Relaxed structures: P63/mmc Hf2S(10-10) on R-3m KHoS2(0001)

2 cells of Hf2S(10-10) on 6 of KHoS2(0001), with [1-210] along [1-100]; the film is strained by +2.9% and +2.5% in the plane and −2.1% along its normal. The learned potential PET-MAD placed the film on the substrate, for up to three pairs of terminations. DFT then relaxed up to 6 Å on each side of the interface, with the rest of the substrate held and the rest of the film rigid, and the same atoms of each slab alone.

The interface (32 Hf, 18 Ho, 18 K and 52 S atoms), relaxed in r2SCAN+rVV10:
120
Lattice="-5.9993 -3.4637 0 5.9993 -10.3911 0 0 0 50.4" pbc="T T F"
K 1.975 -10.406 7.651
K -0.024 -6.943 7.651
K -2.024 -3.479 7.651
S 0.002 -11.543 9.536
S -1.997 -8.079 9.536
S 1.994 -8.084 9.501
S -3.997 -4.615 9.536
S -0.006 -4.621 9.501
S -2.006 -1.157 9.501
Ho -0.021 -9.248 11.032
Ho 4.013 -9.231 10.989
Ho -2.02 -5.784 11.032
Ho 2.013 -5.767 10.989
Ho -4.02 -2.32 11.032
Ho 0.013 -2.304 10.989
S 2.014 -10.381 12.51
S 0.014 -6.918 12.51
S 3.984 -6.935 12.512
S -1.986 -3.454 12.51
S 1.985 -3.471 12.512
S -0.015 -0.007 12.512
K 0 -11.546 14.646
K -2 -8.082 14.646
K 2 -8.082 14.646
K -4 -4.618 14.646
K 0 -4.618 14.646
K -2 -1.155 14.646
S 0 -9.237 16.807
S 4 -9.237 16.807
S -2 -5.773 16.807
S 2 -5.773 16.807
S -4 -2.309 16.807
S 0 -2.309 16.807
Ho 2 -10.391 18.282
Ho 0 -6.927 18.282
Ho 4 -6.927 18.282
Ho -2 -3.464 18.282
Ho 2 -3.464 18.282
Ho 0 0 18.282
S 0 -11.546 19.757
S -2 -8.082 19.757
S 2 -8.082 19.757
S -4 -4.618 19.757
S 0 -4.618 19.757
S -2 -1.155 19.757
K 0 -9.237 21.918
K 4 -9.237 21.918
K -2 -5.773 21.918
K 2 -5.773 21.918
K -4 -2.309 21.918
K 0 -2.309 21.918
S 0.011 -13.837 24.056
S -1.994 -10.389 24.073
S 1.982 -10.391 24.063
S -3.978 -6.928 24.056
S -0.008 -6.944 24.063
S -2.005 -3.467 24.05
Ho 4.015 -11.527 25.524
Ho -4.009 -4.625 25.548
Ho 0.024 -4.615 25.524
Ho -0.023 -11.551 25.58
Ho -2.015 -8.101 25.58
Ho 2.011 -8.076 25.554
S 2 -12.683 26.998
S 0.009 -9.233 27.038
S 3.991 -9.249 27.008
S -1.984 -5.783 26.997
S 1.985 -5.775 27.008
S 0.015 -2.301 26.957
K -1.975 -3.451 28.791
K 2.005 -10.392 29.001
K 0 -6.926 29
S -3.47 -4.322 31.461
S -0.499 -2.607 31.465
Hf -4.121 -6.689 32.43
Hf -5.846 -3.703 32.43
Hf -1.129 -4.948 32.514
Hf -2.841 -1.982 32.514
Hf 0.466 -11.183 33.361
Hf 3.476 -9.445 33.36
Hf -1.444 -7.875 33.361
Hf 1.567 -6.137 33.36
S -1.984 -10.392 34.045
S 1.016 -8.66 34.068
S -4.984 -5.196 34.351
S -1.985 -3.464 34.404
Hf -2.6 -5.888 35.325
Hf 0.422 -4.144 35.324
Hf -4.39 -2.786 35.326
Hf -1.369 -1.041 35.326
Hf -1.105 -11.913 36.135
Hf 1.898 -10.187 36.119
Hf -2.862 -8.87 36.134
Hf 0.134 -7.132 36.118
S -0.484 -9.524 37.097
S 2.516 -7.793 37.097
S -3.483 -4.331 37.165
S -0.483 -2.6 37.165
Hf -4.095 -6.739 38.127
Hf -1.096 -5.008 38.127
Hf -5.874 -3.653 38.128
Hf -2.874 -1.921 38.128
Hf 0.416 -11.085 38.971
Hf 3.416 -9.353 38.971
Hf -1.383 -7.967 38.971
Hf 1.616 -6.236 38.971
S -1.985 -10.389 39.874
S 1.015 -8.658 39.874
S -4.98 -5.199 40.22
S -1.98 -3.467 40.22
Hf -2.513 -6.013 40.876
Hf 0.487 -4.281 40.876
Hf -4.447 -2.658 40.869
Hf -1.448 -0.926 40.869
Hf -1.127 -11.872 41.782
Hf 1.872 -10.14 41.782
Hf -2.836 -8.916 41.792
Hf 0.164 -7.184 41.792
S -0.48 -9.528 42.776
S 2.52 -7.796 42.776

The strained slab of P63/mmc Hf2S(10-10) alone (32 Hf and 16 S atoms), relaxed in r2SCAN+rVV10:
48
Lattice="-5.9993 -3.4637 0 5.9993 -10.3911 0 0 0 25.6" pbc="T T F"
S -3.477 -4.327 7.096
S -0.477 -2.595 7.096
Hf -4.124 -6.67 8.124
Hf -1.125 -4.938 8.124
Hf -5.83 -3.716 8.124
Hf -2.83 -1.984 8.124
Hf 0.486 -11.19 9.035
Hf 3.485 -9.458 9.034
Hf -1.44 -7.854 9.035
Hf 1.559 -6.122 9.035
S -1.977 -10.388 9.692
S 1.022 -8.656 9.692
S -4.978 -5.192 10.036
S -1.978 -3.46 10.036
Hf -2.584 -5.876 10.991
Hf 0.416 -4.144 10.991
Hf -4.372 -2.777 10.993
Hf -1.372 -1.046 10.993
Hf -1.095 -11.916 11.793
Hf 1.905 -10.184 11.793
Hf -2.86 -8.859 11.792
Hf 0.14 -7.127 11.792
S -0.478 -9.521 12.759
S 2.522 -7.789 12.759
S -3.477 -4.328 12.828
S -0.477 -2.596 12.828
Hf -4.089 -6.736 13.79
Hf -1.09 -5.004 13.79
Hf -5.868 -3.65 13.791
Hf -2.868 -1.918 13.791
Hf 0.422 -11.081 14.633
Hf 3.422 -9.35 14.633
Hf -1.378 -7.964 14.633
Hf 1.622 -6.232 14.633
S -1.979 -10.386 15.537
S 1.02 -8.654 15.537
S -4.974 -5.196 15.883
S -1.974 -3.464 15.883
Hf -2.507 -6.01 16.538
Hf 0.492 -4.278 16.538
Hf -4.441 -2.655 16.531
Hf -1.442 -0.923 16.531
Hf -1.121 -11.868 17.445
Hf 1.878 -10.137 17.445
Hf -2.83 -8.912 17.455
Hf 0.17 -7.181 17.455
S -0.474 -9.525 18.439
S 2.526 -7.793 18.439
